Relaxed structures from a DFT study of O at the coincidence interface of Ir(111) with Ta-terminated WC-type TaN(0001)

They can include metastable forms and reference structures, such as a clean host or a free molecule. Learned potentials proposed many of the starting structures, and made any amorphous part.

A periodic cell (Ir96N39OTa52), relaxed in r2SCAN with the first 42 atoms held:
188
Lattice="10.8748 0 0 -5.4374 9.4178 0 -5.4374 3.1393 24.319" pbc="T T T"
N 0.795 2.905 20.418
N 3.692 3.577 20.423
N -1.303 5.081 20.423
N 1.629 5.771 20.401
N -6.347 6.482 20.418
N -0.437 7.926 20.418
N 2.497 8.655 20.423
N -4.267 4.31 20.462
N -3.405 7.219 20.454
N -5.475 9.406 20.454
N -2.546 10.105 20.454
N 0.405 10.814 20.462
N -7.564 11.607 20.462
Ta 5.283 3.018 21.908
Ta -2.583 3.983 21.908
Ta 0.355 4.648 21.879
Ta 3.238 5.229 21.879
Ta -4.751 5.972 21.906
Ta -1.693 6.804 21.905
Ta 1.294 7.435 21.879
Ta -6.691 8.131 21.905
Ta -3.809 8.91 21.89
Ta -0.793 9.563 21.906
Ta -8.689 10.312 21.908
Ta -5.882 11.196 21.906
Ta -3.043 11.796 21.905
Ir 1.629 5.771 24.042
Ir 0.355 3.316 24.122
Ir 3.125 3.526 24.098
Ir -1.063 5.597 24.098
Ir -6.483 5.896 24.122
Ir -5.123 8.137 24.125
Ir 0.139 8.101 24.122
Ir -8.05 8.189 24.098
Ir -2.482 8.158 24.125
Ir -3.821 10.435 24.125
Ir -3.694 5.772 24.177
Ir -6.584 10.38 24.177
Ir -1.148 10.579 24.177
Ir -2.432 3.304 24.312
Ir -5.079 3.487 24.312
Ir -9.352 10.521 24.312
Ir 3.026 1.807 2.126
Ir 5.732 1.825 2.091
Ir 0.284 1.9 2.131
Ir 8.431 1.88 2.09
Ir -1.119 4.219 2.093
Ir 1.651 4.199 2.079
Ir 4.346 4.168 2.093
Ir 7.035 4.19 2.091
Ir -2.503 6.544 2.126
Ir 0.255 6.539 2.08
Ir 5.654 6.544 2.132
Ir 2.979 6.577 2.079
Ir -1.053 8.871 2.132
Ir 1.657 8.927 2.093
Ir 4.363 8.964 2.126
Ir -3.808 8.911 2.198
Ir 4.361 1.046 4.32
Ir -1.084 1.083 4.32
Ir 7.079 1.056 4.3
Ir -2.451 3.433 4.3
Ir 0.276 3.443 4.308
Ir 2.978 3.421 4.316
Ir 5.693 3.409 4.299
Ir -3.831 5.767 4.319
Ir -1.083 5.778 4.314
Ir 1.629 5.772 4.29
Ir 4.321 5.765 4.308
Ir 0.288 8.107 4.309
Ir 2.989 8.116 4.316
Ir 1.63 1.075 4.351
Ir -5.18 8.122 4.351
Ir -2.441 8.118 4.351
Ir -1.089 2.631 6.509
Ir 1.614 2.648 6.545
Ir 4.324 2.647 6.507
Ir 7.065 2.633 6.486
Ir -2.426 5 6.508
Ir 2.978 4.995 6.549
Ir 5.706 4.99 6.508
Ir -3.801 7.339 6.54
Ir -1.072 7.346 6.546
Ir 4.341 7.324 6.545
Ir -5.176 9.692 6.541
Ir -2.452 9.705 6.541
Ir 0.265 9.695 6.508
Ir 2.986 9.67 6.507
Ir 0.278 4.993 6.55
Ir 1.626 7.331 6.55
Ir 8.421 1.805 8.661
Ir 2.96 1.86 8.747
Ir 5.669 1.872 8.661
Ir -1.051 4.185 8.708
Ir 4.341 4.247 8.709
Ir 7.103 4.221 8.661
Ir -2.428 6.574 8.747
Ir -3.81 8.912 8.74
Ir 1.592 8.885 8.709
Ir 4.35 8.883 8.747
Ir 0.256 1.815 8.76
Ir 1.635 4.201 8.791
Ir 0.264 6.552 8.791
Ir 2.985 6.563 8.79
Ir 5.741 6.563 8.76
Ir -1.114 8.94 8.761
Ir -2.41 3.371 10.771
Ir 5.725 3.476 10.771
Ir 1.567 10.47 10.773
Ir -3.713 5.71 11.027
Ir -5.137 8.111 11.035
Ir -2.452 8.162 11.034
Ir -6.631 10.427 11.025
Ir -3.841 10.463 11.035
Ir -1.088 10.596 11.024
Ir 0.333 3.351 11.071
Ir 3.095 3.529 11.127
Ir -1.05 5.624 11.125
Ir 4.373 5.863 11.072
Ir 0.177 8.106 11.074
Ir 2.837 8.165 11.126
Ir 1.628 5.772 11.181
O 7.066 2.632 13.091
Ta -0.452 1.738 13.319
Ta 2.352 2.345 13.296
Ta 5.151 3.058 13.252
Ta -2.482 4.079 13.251
Ta 0.364 4.645 13.333
Ta 3.235 5.24 13.333
Ta -4.714 5.986 13.32
Ta -1.699 6.86 13.297
Ta 1.284 7.429 13.333
Ta -6.641 8.109 13.296
Ta -3.809 8.911 13.283
Ta -0.825 9.591 13.32
Ta 2.218 10.177 13.252
N -2.047 2.123 14.798
N 0.793 2.899 14.794
N 3.682 3.585 14.777
N -4.25 4.412 14.798
N -1.292 5.085 14.777
N 1.628 5.771 14.814
N 4.532 6.483 14.794
N -3.398 7.232 14.752
N -0.442 7.93 14.794
N 2.494 8.643 14.777
N -5.468 9.393 14.753
N -2.561 10.105 14.753
N 0.308 10.778 14.799
Ta 2.461 2.387 16.174
Ta 5.394 3.108 16.153
Ta -2.561 3.841 16.152
Ta 0.371 4.571 16.186
Ta 3.296 5.282 16.186
Ta -4.653 6.019 16.181
Ta -1.719 6.742 16.174
Ta 1.218 7.46 16.186
Ta -6.733 8.184 16.174
Ta -3.81 8.91 16.166
Ta -0.883 9.626 16.181
Ta 2.051 10.364 16.153
Ta -5.892 11.086 16.18
N 0.793 2.875 17.609
N 3.723 3.584 17.601
N -4.232 4.317 17.602
N -1.313 5.05 17.601
N 1.628 5.771 17.605
N -6.321 6.495 17.609
N -3.395 7.221 17.609
N -0.462 7.942 17.609
N 2.475 8.679 17.601
N -5.48 9.396 17.609
N -2.553 10.114 17.609
N 0.38 10.841 17.602
N -7.576 11.573 17.602
Ta 5.391 3.103 19.035
Ta -2.564 3.846 19.035
Ta 0.369 4.569 19.025
Ta 3.299 5.281 19.025
Ta -4.657 6.008 19.039
Ta -1.725 6.739 19.034
Ta 1.218 7.463 19.025
Ta -6.732 8.191 19.034
Ta -3.809 8.91 19.039
Ta -0.871 9.627 19.039
Ta -8.817 10.364 19.035
Ta -5.899 11.096 19.039
Ta -2.97 11.801 19.034

A periodic cell (Ir96N39OTa52), relaxed in r2SCAN with the first 42 atoms held:
188
Lattice="10.8748 0 0 -5.4374 9.4178 0 -5.4374 3.1393 24.319" pbc="T T T"
N 0.795 2.905 20.418
N 3.692 3.577 20.423
N -1.303 5.081 20.423
N 1.629 5.771 20.401
N -6.347 6.482 20.418
N -0.437 7.926 20.418
N 2.497 8.655 20.423
N -4.267 4.31 20.462
N -3.405 7.219 20.454
N -5.475 9.406 20.454
N -2.546 10.105 20.454
N 0.405 10.814 20.462
N -7.564 11.607 20.462
Ta 5.283 3.018 21.908
Ta -2.583 3.983 21.908
Ta 0.355 4.648 21.879
Ta 3.238 5.229 21.879
Ta -4.751 5.972 21.906
Ta -1.693 6.804 21.905
Ta 1.294 7.435 21.879
Ta -6.691 8.131 21.905
Ta -3.809 8.91 21.89
Ta -0.793 9.563 21.906
Ta -8.689 10.312 21.908
Ta -5.882 11.196 21.906
Ta -3.043 11.796 21.905
Ir 1.629 5.771 24.042
Ir 0.355 3.316 24.122
Ir 3.125 3.526 24.098
Ir -1.063 5.597 24.098
Ir -6.483 5.896 24.122
Ir -5.123 8.137 24.125
Ir 0.139 8.101 24.122
Ir -8.05 8.189 24.098
Ir -2.482 8.158 24.125
Ir -3.821 10.435 24.125
Ir -3.694 5.772 24.177
Ir -6.584 10.38 24.177
Ir -1.148 10.579 24.177
Ir -2.432 3.304 24.312
Ir -5.079 3.487 24.312
Ir -9.352 10.521 24.312
Ir 3.027 1.817 2.126
Ir 5.731 1.84 2.09
Ir 0.285 1.911 2.131
Ir 8.43 1.893 2.088
Ir -1.12 4.229 2.097
Ir 1.65 4.21 2.087
Ir 4.344 4.179 2.099
Ir 7.032 4.202 2.093
Ir -2.505 6.555 2.128
Ir 0.257 6.55 2.084
Ir 2.975 6.587 2.08
Ir 5.65 6.556 2.132
Ir -1.052 8.884 2.133
Ir 1.659 8.941 2.09
Ir 4.363 8.977 2.121
Ir -3.809 8.923 2.196
Ir -1.091 1.099 4.321
Ir 1.627 1.093 4.35
Ir 4.36 1.067 4.323
Ir 7.075 1.074 4.302
Ir -2.455 3.448 4.305
Ir 2.98 3.437 4.32
Ir 5.691 3.426 4.307
Ir 0.27 3.459 4.314
Ir -3.833 5.784 4.319
Ir -1.089 5.795 4.313
Ir 1.627 5.792 4.301
Ir 4.321 5.783 4.315
Ir -5.186 8.141 4.343
Ir -2.441 8.139 4.349
Ir 0.291 8.134 4.309
Ir 2.987 8.145 4.304
Ir -1.092 2.652 6.515
Ir 1.611 2.671 6.544
Ir 4.321 2.676 6.526
Ir 7.058 2.663 6.498
Ir -2.429 5.019 6.511
Ir 0.281 5.017 6.545
Ir 5.701 5.013 6.519
Ir 4.333 7.349 6.535
Ir -3.809 7.365 6.528
Ir -1.071 7.377 6.536
Ir 1.623 7.368 6.545
Ir -5.182 9.714 6.535
Ir -2.457 9.732 6.54
Ir 0.263 9.731 6.521
Ir 2.978 9.703 6.52
Ir 2.976 5.019 6.558
Ir 8.405 1.839 8.688
Ir 2.952 1.887 8.741
Ir 5.665 1.913 8.701
Ir -1.058 4.196 8.718
Ir 7.099 4.243 8.673
Ir -2.411 6.614 8.7
Ir 5.732 6.605 8.748
Ir -3.814 8.941 8.737
Ir 1.588 8.947 8.749
Ir 4.342 8.918 8.739
Ir 0.244 1.835 8.759
Ir 1.638 4.224 8.791
Ir 4.347 4.274 8.756
Ir 0.274 6.594 8.754
Ir 2.974 6.608 8.771
Ir -1.11 8.985 8.756
Ir -3.721 5.804 10.834
Ir -2.418 3.397 10.865
Ir 5.773 3.559 10.912
Ir -1.004 5.726 10.936
Ir 1.529 10.553 10.889
Ir 0.307 3.391 11.032
Ir -6.63 10.436 11.001
Ir -1.132 10.619 10.994
Ir 3.069 3.541 11.086
Ir 4.327 5.889 11.054
Ir -5.143 8.131 11.072
Ir 0.167 8.127 11.119
Ir -2.457 8.193 11.059
Ir 2.831 8.19 11.094
Ir -3.855 10.492 11.063
Ir 1.626 5.798 11.184
O -3.09 5.595 12.873
Ta 2.406 2.344 13.295
Ta 5.302 2.988 13.309
Ta -2.58 3.707 13.328
Ta 0.326 4.626 13.313
Ta 3.178 5.164 13.321
Ta -4.983 5.888 13.252
Ta -1.55 6.862 13.271
Ta 1.329 7.433 13.342
Ta 4.184 8.136 13.296
Ta -3.771 8.86 13.299
Ta -0.796 9.601 13.297
Ta 2.171 10.265 13.294
Ta -5.843 11.126 13.294
N -5.464 9.381 14.745
N -2.539 10.093 14.741
N -2.109 2.126 14.772
N 0.796 2.874 14.782
N 3.684 3.543 14.787
N -4.309 4.249 14.771
N -1.281 5.043 14.784
N 1.625 5.749 14.802
N 4.526 6.461 14.781
N -3.374 7.28 14.792
N -0.417 7.921 14.787
N 2.504 8.633 14.802
N 0.401 10.787 14.77
Ta -4.645 5.996 16.148
Ta 2.466 2.366 16.172
Ta 5.388 3.083 16.176
Ta -2.564 3.828 16.171
Ta 0.367 4.55 16.177
Ta 3.294 5.261 16.182
Ta -1.723 6.725 16.158
Ta 1.225 7.444 16.189
Ta -6.726 8.171 16.174
Ta -3.802 8.901 16.166
Ta -0.863 9.612 16.173
Ta 2.062 10.338 16.178
Ta -5.893 11.073 16.175
N 0.793 2.86 17.604
N 3.722 3.573 17.606
N -4.233 4.309 17.601
N -1.315 5.038 17.599
N 1.628 5.756 17.602
N -6.314 6.482 17.598
N -3.394 7.206 17.596
N -0.461 7.932 17.603
N 2.48 8.665 17.607
N -5.478 9.386 17.606
N -2.545 10.101 17.605
N 0.385 10.824 17.61
N -7.571 11.562 17.608
Ta 5.392 3.097 19.043
Ta -2.563 3.841 19.039
Ta 0.369 4.564 19.023
Ta 3.3 5.275 19.023
Ta -4.656 6.002 19.03
Ta -1.724 6.733 19.029
Ta 1.219 7.455 19.026
Ta -6.729 8.184 19.034
Ta -3.808 8.904 19.037
Ta -0.871 9.62 19.037
Ta -8.815 10.358 19.044
Ta -5.897 11.09 19.038
Ta -2.97 11.795 19.034

A periodic cell (Ir96N39OTa52), relaxed in r2SCAN with the first 42 atoms held:
188
Lattice="10.8748 0 0 -5.4374 9.4178 0 -5.4374 3.1393 24.319" pbc="T T T"
N 0.795 2.905 20.418
N 3.692 3.577 20.423
N -1.303 5.081 20.423
N 1.629 5.771 20.401
N -6.347 6.482 20.418
N -0.437 7.926 20.418
N 2.497 8.655 20.423
N -4.267 4.31 20.462
N -3.405 7.219 20.454
N -5.475 9.406 20.454
N -2.546 10.105 20.454
N 0.405 10.814 20.462
N -7.564 11.607 20.462
Ta 5.283 3.018 21.908
Ta -2.583 3.983 21.908
Ta 0.355 4.648 21.879
Ta 3.238 5.229 21.879
Ta -4.751 5.972 21.906
Ta -1.693 6.804 21.905
Ta 1.294 7.435 21.879
Ta -6.691 8.131 21.905
Ta -3.809 8.91 21.89
Ta -0.793 9.563 21.906
Ta -8.689 10.312 21.908
Ta -5.882 11.196 21.906
Ta -3.043 11.796 21.905
Ir 1.629 5.771 24.042
Ir 0.355 3.316 24.122
Ir 3.125 3.526 24.098
Ir -1.063 5.597 24.098
Ir -6.483 5.896 24.122
Ir -5.123 8.137 24.125
Ir 0.139 8.101 24.122
Ir -8.05 8.189 24.098
Ir -2.482 8.158 24.125
Ir -3.821 10.435 24.125
Ir -3.694 5.772 24.177
Ir -6.584 10.38 24.177
Ir -1.148 10.579 24.177
Ir -2.432 3.304 24.312
Ir -5.079 3.487 24.312
Ir -9.352 10.521 24.312
Ir 3.026 1.799 2.124
Ir 5.732 1.816 2.084
Ir 0.284 1.893 2.133
Ir 8.43 1.872 2.087
Ir -1.12 4.21 2.096
Ir 1.65 4.194 2.085
Ir 4.348 4.16 2.093
Ir 7.036 4.183 2.089
Ir -2.504 6.535 2.125
Ir 0.256 6.53 2.083
Ir 5.653 6.536 2.132
Ir 2.979 6.568 2.084
Ir -1.052 8.861 2.127
Ir 1.657 8.918 2.091
Ir 4.362 8.958 2.126
Ir -3.81 8.903 2.197
Ir 4.365 1.037 4.309
Ir 7.075 1.048 4.297
Ir -1.087 1.073 4.323
Ir 1.629 1.066 4.348
Ir -2.453 3.417 4.304
Ir 0.271 3.43 4.314
Ir 2.982 3.404 4.314
Ir 5.695 3.39 4.297
Ir -3.829 5.749 4.321
Ir 4.324 5.747 4.314
Ir -1.089 5.764 4.315
Ir 1.627 5.759 4.3
Ir -5.18 8.11 4.347
Ir -2.439 8.108 4.344
Ir 0.286 8.1 4.31
Ir 2.988 8.109 4.316
Ir -1.095 2.614 6.522
Ir 1.609 2.633 6.544
Ir 4.328 2.632 6.513
Ir 7.063 2.616 6.498
Ir -2.424 4.977 6.518
Ir 5.711 4.971 6.515
Ir -3.797 7.324 6.526
Ir -1.072 7.331 6.538
Ir 1.62 7.313 6.546
Ir 4.336 7.305 6.532
Ir -5.179 9.678 6.533
Ir -2.453 9.694 6.528
Ir 0.264 9.685 6.513
Ir 2.976 9.656 6.507
Ir 0.274 4.973 6.556
Ir 2.975 4.974 6.551
Ir 2.962 1.846 8.728
Ir 8.408 1.777 8.687
Ir 5.669 1.861 8.698
Ir -1.068 4.152 8.747
Ir 4.36 4.212 8.726
Ir 7.116 4.186 8.687
Ir 5.74 6.523 8.71
Ir -2.425 6.554 8.723
Ir -3.806 8.898 8.723
Ir 1.586 8.878 8.732
Ir 4.338 8.862 8.717
Ir 0.247 1.797 8.761
Ir 1.63 4.18 8.787
Ir 0.253 6.527 8.783
Ir 2.971 6.547 8.776
Ir -1.114 8.926 8.75
Ir -5.139 8.065 10.837
Ir -2.408 3.28 10.879
Ir 5.771 3.477 10.888
Ir 1.536 10.468 10.86
Ir -3.682 5.707 10.99
Ir 4.361 5.803 10.995
Ir -2.443 8.116 11.045
Ir 0.178 8.073 11.042
Ir -6.601 10.363 11.017
Ir -3.836 10.437 11.043
Ir -1.118 10.572 10.995
Ir 0.355 3.32 11.103
Ir 3.077 3.493 11.064
Ir -1.05 5.599 11.121
Ir 2.83 8.112 11.074
Ir 1.622 5.743 11.187
O -5.017 7.727 12.9
Ta -0.453 1.753 13.311
Ta 2.367 2.435 13.302
Ta 5.252 2.98 13.29
Ta -2.553 3.973 13.282
Ta 0.333 4.658 13.34
Ta 3.234 5.228 13.316
Ta -4.792 5.752 13.26
Ta -1.712 6.829 13.311
Ta 1.264 7.429 13.325
Ta 4.002 8.222 13.318
Ta -3.627 9.073 13.29
Ta -0.761 9.569 13.29
Ta 2.151 10.384 13.291
N -2.124 2.202 14.753
N 0.785 2.924 14.794
N 3.681 3.575 14.782
N -4.261 4.309 14.753
N -1.304 5.084 14.787
N 1.618 5.777 14.802
N 4.507 6.462 14.785
N -3.331 7.227 14.794
N -0.429 7.936 14.794
N 2.486 8.669 14.785
N -5.479 9.488 14.779
N -2.535 10.128 14.767
N 0.398 10.824 14.766
Ta 2.466 2.395 16.179
Ta 5.389 3.105 16.17
Ta -2.564 3.853 16.167
Ta 0.368 4.579 16.188
Ta 3.297 5.29 16.178
Ta -4.652 6.022 16.152
Ta -1.721 6.746 16.178
Ta 1.217 7.469 16.186
Ta -6.724 8.201 16.169
Ta -3.807 8.915 16.159
Ta -0.864 9.636 16.177
Ta 2.055 10.375 16.172
Ta -5.897 11.11 16.178
N 0.794 2.88 17.609
N 3.725 3.591 17.604
N -4.236 4.323 17.601
N -1.315 5.054 17.608
N 1.63 5.779 17.605
N -6.316 6.504 17.596
N -3.399 7.225 17.601
N -0.461 7.951 17.608
N 2.477 8.685 17.604
N -5.478 9.404 17.603
N -2.547 10.118 17.606
N 0.384 10.843 17.607
N -7.576 11.582 17.607
Ta 5.391 3.107 19.041
Ta -2.564 3.85 19.041
Ta 0.369 4.573 19.026
Ta 3.299 5.285 19.023
Ta -4.658 6.011 19.03
Ta -1.725 6.742 19.035
Ta 1.219 7.465 19.026
Ta -6.73 8.194 19.031
Ta -3.808 8.913 19.035
Ta -0.871 9.63 19.038
Ta -8.816 10.367 19.042
Ta -5.898 11.099 19.039
Ta -2.97 11.803 19.035

A periodic cell (Ir96N39OTa52), relaxed in r2SCAN with the first 42 atoms held:
188
Lattice="10.8748 0 0 -5.4374 9.4178 0 -5.4374 3.1393 24.319" pbc="T T T"
N 0.795 2.905 20.418
N 3.692 3.577 20.423
N -1.303 5.081 20.423
N 1.629 5.771 20.401
N -6.347 6.482 20.418
N -0.437 7.926 20.418
N 2.497 8.655 20.423
N -4.267 4.31 20.462
N -3.405 7.219 20.454
N -5.475 9.406 20.454
N -2.546 10.105 20.454
N 0.405 10.814 20.462
N -7.564 11.607 20.462
Ta 5.283 3.018 21.908
Ta -2.583 3.983 21.908
Ta 0.355 4.648 21.879
Ta 3.238 5.229 21.879
Ta -4.751 5.972 21.906
Ta -1.693 6.804 21.905
Ta 1.294 7.435 21.879
Ta -6.691 8.131 21.905
Ta -3.809 8.91 21.89
Ta -0.793 9.563 21.906
Ta -8.689 10.312 21.908
Ta -5.882 11.196 21.906
Ta -3.043 11.796 21.905
Ir 1.629 5.771 24.042
Ir 0.355 3.316 24.122
Ir 3.125 3.526 24.098
Ir -1.063 5.597 24.098
Ir -6.483 5.896 24.122
Ir -5.123 8.137 24.125
Ir 0.139 8.101 24.122
Ir -8.05 8.189 24.098
Ir -2.482 8.158 24.125
Ir -3.821 10.435 24.125
Ir -3.694 5.772 24.177
Ir -6.584 10.38 24.177
Ir -1.148 10.579 24.177
Ir -2.432 3.304 24.312
Ir -5.079 3.487 24.312
Ir -9.352 10.521 24.312
Ir 3.032 1.83 2.126
Ir 0.29 1.924 2.127
Ir 5.734 1.856 2.093
Ir 8.433 1.909 2.089
Ir -1.116 4.246 2.093
Ir 1.655 4.225 2.084
Ir 4.348 4.196 2.096
Ir 7.036 4.219 2.091
Ir -2.5 6.571 2.128
Ir 0.262 6.568 2.085
Ir 2.978 6.602 2.077
Ir 5.653 6.571 2.127
Ir -1.047 8.901 2.136
Ir 1.661 8.958 2.093
Ir 4.365 8.99 2.123
Ir -3.805 8.936 2.196
Ir -1.081 1.123 4.316
Ir 1.636 1.116 4.347
Ir 4.367 1.093 4.329
Ir 7.083 1.101 4.306
Ir -2.449 3.475 4.3
Ir 0.279 3.483 4.304
Ir 2.991 3.462 4.319
Ir 5.696 3.456 4.306
Ir -3.831 5.813 4.319
Ir -1.081 5.82 4.313
Ir 1.638 5.816 4.299
Ir 4.33 5.81 4.303
Ir -5.178 8.164 4.345
Ir 0.296 8.156 4.317
Ir 2.996 8.164 4.308
Ir -2.436 8.162 4.351
Ir -1.084 2.685 6.506
Ir 1.626 2.702 6.533
Ir 4.333 2.707 6.527
Ir 7.063 2.695 6.488
Ir -2.422 5.056 6.501
Ir 0.296 5.056 6.528
Ir 5.708 5.051 6.52
Ir -3.799 7.398 6.538
Ir -1.06 7.409 6.539
Ir 4.348 7.381 6.54
Ir -5.17 9.744 6.534
Ir 2.987 9.733 6.516
Ir -2.445 9.762 6.54
Ir 0.273 9.763 6.528
Ir 2.989 5.055 6.559
Ir 1.639 7.402 6.554
Ir 0.256 1.876 8.733
Ir 2.971 1.922 8.745
Ir 8.407 1.885 8.663
Ir 5.673 1.963 8.709
Ir -1.043 4.265 8.684
Ir 7.097 4.306 8.656
Ir -2.412 6.652 8.723
Ir -3.799 8.977 8.749
Ir 4.35 8.954 8.735
Ir 1.661 4.269 8.759
Ir 4.366 4.312 8.762
Ir -5.126 6.644 8.782
Ir 0.281 6.634 8.773
Ir 2.996 6.64 8.78
Ir -1.103 9.018 8.753
Ir 1.597 8.989 8.762
Ir -2.435 3.473 10.749
Ir 0.364 3.489 10.886
Ir 5.796 3.609 10.923
Ir -6.613 10.542 10.93
Ir 1.57 10.63 10.897
Ir -3.678 5.849 10.991
Ir -1.024 5.763 10.99
Ir 0.215 8.205 11.038
Ir -1.107 10.671 11.012
Ir 3.094 3.597 11.128
Ir 4.36 5.966 11.093
Ir -5.149 8.215 11.085
Ir -2.43 8.258 11.055
Ir 2.865 8.262 11.119
Ir -3.847 10.559 11.066
Ir 1.659 5.857 11.184
O -0.945 3.316 13.137
Ta -2.79 3.923 13.226
Ta 2.403 2.328 13.314
Ta 5.261 2.96 13.293
Ta 0.405 4.723 13.283
Ta 3.256 5.205 13.339
Ta -4.758 5.965 13.292
Ta -1.709 6.74 13.294
Ta 1.287 7.456 13.323
Ta 4.18 8.055 13.321
Ta -3.741 8.837 13.305
Ta -0.815 9.541 13.287
Ta 2.194 10.241 13.303
Ta -5.794 10.891 13.291
N -4.291 4.275 14.747
N -2.537 10.059 14.749
N -2.193 2.036 14.813
N 0.864 2.814 14.827
N 3.699 3.542 14.787
N -1.332 5.105 14.802
N 1.626 5.741 14.786
N 4.528 6.438 14.808
N -3.414 7.181 14.754
N -0.447 7.902 14.779
N 2.493 8.605 14.799
N -5.47 9.331 14.774
N 0.38 10.768 14.751
Ta -2.566 3.802 16.144
Ta 2.471 2.347 16.181
Ta 5.384 3.071 16.17
Ta 0.36 4.527 16.16
Ta 3.294 5.248 16.187
Ta -4.663 5.972 16.174
Ta -1.728 6.709 16.171
Ta 1.213 7.426 16.182
Ta -6.734 8.146 16.188
Ta -3.809 8.87 16.174
Ta -0.874 9.592 16.169
Ta 2.045 10.318 16.179
Ta -5.904 11.056 16.167
N 0.787 2.85 17.602
N 3.721 3.562 17.608
N -4.236 4.292 17.6
N -1.316 5.023 17.594
N 1.622 5.744 17.599
N -6.32 6.468 17.609
N -3.401 7.191 17.607
N -0.465 7.918 17.605
N 2.474 8.648 17.612
N -5.479 9.374 17.609
N -2.551 10.084 17.608
N 0.376 10.815 17.611
N -7.576 11.551 17.603
Ta 5.391 3.09 19.041
Ta -2.565 3.834 19.032
Ta 0.367 4.557 19.017
Ta 3.296 5.268 19.026
Ta -4.657 5.994 19.037
Ta -1.727 6.725 19.032
Ta 1.215 7.448 19.024
Ta -6.732 8.178 19.038
Ta -3.81 8.898 19.039
Ta -0.873 9.614 19.037
Ta 2.057 10.351 19.044
Ta -5.899 11.084 19.034
Ta -2.972 11.789 19.036
